Relaxed structures: R-3m NaYS2(0001) on I41/amd LuVO4(100)

6 cells of NaYS2(0001) on 2 of LuVO4(100), with [1-100] along [010]; the film is strained by +4.3% and +1.3% in the plane and −2.1% along its normal. The learned potential PET-MAD placed the film on the substrate, for up to three pairs of terminations. DFT then relaxed up to 6 Å on each side of the interface, with the rest of the substrate held and the rest of the film rigid, and the same atoms of each slab alone.

The interface (24 Lu, 18 Na, 96 O, 36 S, 24 V and 18 Y atoms), relaxed in r2SCAN+rVV10:
216
Lattice="0 6.9453 0 -12.3897 0 0 0 0 53.76" pbc="T T F"
O -6.549 0.002 6.858
O -0.354 0.002 6.858
O -7.384 3.467 6.859
O -1.189 3.467 6.859
O -8.864 1.289 7.991
O -2.669 1.289 7.991
O -11.266 2.176 7.987
O -5.071 2.176 7.987
V -6.215 3.471 8.033
V -0.02 3.471 8.033
O -11.263 4.762 7.986
O -5.068 4.762 7.986
O -8.86 5.65 7.986
O -2.665 5.65 7.986
V -7.715 6.943 8.035
V -1.52 6.943 8.035
Lu -9.263 3.471 8.193
Lu -3.068 3.471 8.193
Lu -10.863 6.943 8.193
Lu -4.668 6.943 8.193
O -7.255 3.471 9.419
O -1.06 3.471 9.419
O -6.677 6.94 9.422
O -0.482 6.94 9.422
O -9.734 3.472 10.314
O -3.539 3.472 10.314
O -10.394 6.941 10.316
O -4.199 6.941 10.316
V -9.301 -0.001 11.627
Lu -6.213 0.002 11.597
V -3.106 -0.001 11.627
Lu -0.019 0.002 11.597
O -8.212 1.303 11.626
O -2.017 1.303 11.626
O -11.914 2.168 11.624
O -5.719 2.168 11.624
V -10.827 3.473 11.625
Lu -7.718 3.473 11.594
V -4.633 3.473 11.625
Lu -1.523 3.473 11.594
O -11.918 4.775 11.626
O -5.723 4.775 11.626
O -8.216 5.638 11.63
O -2.022 5.638 11.63
O -10.387 0 12.934
O -4.192 0 12.934
O -9.746 3.473 12.934
O -3.551 3.473 12.934
O -6.649 0 13.787
O -0.454 0 13.787
O -7.29 3.473 13.787
O -1.095 3.473 13.787
Lu -10.841 0 15.097
V -7.744 0 15.097
Lu -4.646 0 15.097
V -1.549 0 15.097
O -8.839 1.31 15.097
O -2.644 1.31 15.097
O -11.295 2.163 15.097
O -5.1 2.163 15.097
Lu -9.292 3.473 15.097
V -6.195 3.473 15.097
Lu -3.097 3.473 15.097
V 0 3.473 15.097
O -11.295 4.782 15.097
O -5.1 4.782 15.097
O -8.839 5.636 15.097
O -2.644 5.636 15.097
O -6.649 0 16.407
O -0.454 0 16.407
O -7.29 3.473 16.407
O -1.095 3.473 16.407
O -10.387 0 17.26
O -4.192 0 17.26
O -9.746 3.473 17.26
O -3.551 3.473 17.26
V -9.292 0 18.57
Lu -6.195 0 18.57
V -3.097 0 18.57
Lu 0 0 18.57
O -8.197 1.31 18.57
O -2.002 1.31 18.57
O -11.936 2.163 18.57
O -5.741 2.163 18.57
V -10.841 3.473 18.57
Lu -7.744 3.473 18.57
V -4.646 3.473 18.57
Lu -1.549 3.473 18.57
O -11.936 4.782 18.57
O -5.741 4.782 18.57
O -8.197 5.636 18.57
O -2.002 5.636 18.57
O -10.387 0 19.879
O -4.192 0 19.879
O -9.746 3.473 19.879
O -3.551 3.473 19.879
O -6.649 0 20.733
O -0.454 0 20.733
O -7.29 3.473 20.733
O -1.095 3.473 20.733
Lu -10.832 0.007 22.035
V -7.739 0 22.035
V -1.55 0.006 22.034
O -8.833 1.304 22.032
O -2.643 1.308 22.02
O -11.297 2.176 22.038
O -5.106 2.166 22.018
Lu -9.3 3.472 22.038
V -6.197 3.47 22.04
V -0.005 3.478 22.033
O -11.309 4.786 22.031
O -8.825 5.637 22.027
Lu -4.631 0.002 22.052
Lu -3.12 3.473 22.052
O -5.101 4.776 22.054
O -2.645 5.645 22.057
O -6.621 0 23.341
O -0.443 0.036 23.343
O -1.139 3.479 23.326
O -7.288 3.446 23.362
O -4.173 0.102 24.229
O -3.604 3.372 24.226
O -9.751 3.528 24.188
O -10.355 6.919 24.178
Lu -12.369 0.006 25.442
Lu -1.557 3.508 25.422
Lu -6.167 6.927 25.441
V -9.307 0.012 25.543
O -11.968 2.199 25.523
V -10.834 3.499 25.527
Lu -7.779 3.499 25.471
O -2 5.661 25.533
V -3.121 0.028 25.601
O -8.161 1.304 25.57
V -4.61 3.459 25.626
O -11.984 4.794 25.598
O -5.733 4.774 25.575
O -8.157 5.658 25.63
O -1.942 1.307 25.801
O -5.798 2.188 25.864
O -10.49 0.103 26.713
O -9.694 3.421 26.734
O -4.279 0.019 26.785
O -3.401 3.498 26.766
Na -10.285 1.774 28.344
Na -2.344 1.755 28.319
Na -6.02 1.773 28.398
S -0.067 2.905 29.623
S -8.198 2.91 29.694
S -10.333 6.432 29.822
S -6.211 6.42 29.757
S -2.087 6.429 29.764
S -4.161 2.929 29.863
Y -10.34 4.111 31.142
Y -8.267 0.588 31.228
Y -0.023 0.593 31.201
Y -6.216 4.112 31.225
Y -2.068 4.113 31.186
Y -4.141 0.578 31.277
S -10.345 1.8 32.658
S -6.221 1.765 32.719
S -2.06 1.777 32.699
S -8.29 5.205 32.686
S -4.137 5.215 32.717
S -0.004 5.204 32.664
Na -8.273 2.917 34.425
Na -4.143 2.917 34.425
Na -0.014 2.917 34.425
Na -10.338 6.389 34.425
Na -6.208 6.389 34.425
Na -2.078 6.389 34.425
S -8.274 0.611 36.165
S -4.144 0.611 36.165
S -0.014 0.611 36.165
S -10.339 4.083 36.165
S -6.209 4.083 36.165
S -2.079 4.083 36.165
Y -10.338 1.759 37.635
Y -6.208 1.759 37.635
Y -2.078 1.759 37.635
Y -8.273 5.232 37.635
Y -4.143 5.232 37.635
Y -0.013 5.232 37.635
S -8.273 2.907 39.105
S -4.144 2.907 39.105
S -0.014 2.907 39.105
S -10.338 6.38 39.105
S -6.209 6.38 39.105
S -2.079 6.38 39.105
Na -8.273 0.602 40.844
Na -4.143 0.602 40.844
Na -0.014 0.602 40.844
Na -10.338 4.074 40.844
Na -6.208 4.074 40.844
Na -2.078 4.074 40.844
S -10.34 1.733 42.603
S -6.21 1.733 42.603
S -2.08 1.733 42.603
S -8.275 5.266 42.605
S -4.145 5.266 42.605
S -0.015 5.266 42.605
Y -8.276 2.93 44.027
Y -4.146 2.93 44.027
Y -0.017 2.93 44.027
Y -10.341 6.351 44.101
Y -6.211 6.351 44.101
Y -2.081 6.351 44.101
S -10.339 4.033 45.499
S -6.209 4.033 45.499
S -2.079 4.033 45.499
S -8.274 0.615 45.572
S -4.144 0.615 45.572
S -0.014 0.615 45.572
Na -10.34 1.754 46.883
Na -6.21 1.754 46.883
Na -2.081 1.754 46.883

The strained slab of R-3m NaYS2(0001) alone (18 Na, 36 S and 18 Y atoms), relaxed in r2SCAN+rVV10:
72
Lattice="0 6.9453 0 -12.3897 0 0 0 0 32" pbc="T T F"
Na -10.343 1.771 6.757
Na -6.213 1.771 6.757
Na -2.083 1.771 6.757
S -8.278 2.92 8.057
S -4.148 2.92 8.057
S -0.018 2.92 8.057
S -10.342 6.437 8.135
S -6.213 6.437 8.135
S -2.083 6.437 8.135
Y -10.342 4.123 9.537
Y -6.212 4.123 9.537
Y -2.082 4.123 9.537
Y -8.277 0.592 9.598
Y -4.147 0.592 9.598
Y -0.018 0.592 9.598
S -10.342 1.795 11.039
S -6.213 1.795 11.039
S -2.083 1.795 11.039
S -8.278 5.211 11.034
S -4.148 5.211 11.034
S -0.018 5.211 11.034
Na -8.278 2.927 12.789
Na -4.148 2.927 12.789
Na -0.019 2.927 12.789
Na -10.343 6.399 12.789
Na -6.213 6.399 12.789
Na -2.083 6.399 12.789
S -8.279 0.621 14.529
S -4.149 0.621 14.529
S -0.019 0.621 14.529
S -10.344 4.093 14.529
S -6.214 4.093 14.529
S -2.084 4.093 14.529
Y -10.343 1.769 15.998
Y -6.213 1.769 15.998
Y -2.083 1.769 15.998
Y -8.278 5.242 15.998
Y -4.148 5.242 15.998
Y -0.018 5.242 15.998
S -8.278 2.917 17.468
S -4.149 2.917 17.468
S -0.019 2.917 17.468
S -10.343 6.39 17.468
S -6.214 6.39 17.468
S -2.084 6.39 17.468
Na -8.278 0.612 19.208
Na -4.148 0.612 19.208
Na -0.019 0.612 19.208
Na -10.343 4.084 19.208
Na -6.213 4.084 19.208
Na -2.083 4.084 19.208
S -10.345 1.743 20.966
S -6.215 1.743 20.966
S -2.085 1.743 20.966
S -8.28 5.276 20.968
S -4.15 5.276 20.968
S -0.02 5.276 20.968
Y -8.281 2.94 22.39
Y -4.151 2.94 22.39
Y -0.022 2.94 22.39
Y -10.346 6.361 22.465
Y -6.216 6.361 22.465
Y -2.086 6.361 22.465
S -8.279 0.625 23.936
S -4.149 0.625 23.936
S -0.019 0.625 23.936
S -10.344 4.043 23.863
S -6.214 4.043 23.863
S -2.084 4.043 23.863
Na -10.345 1.764 25.247
Na -6.215 1.764 25.247
Na -2.086 1.764 25.247
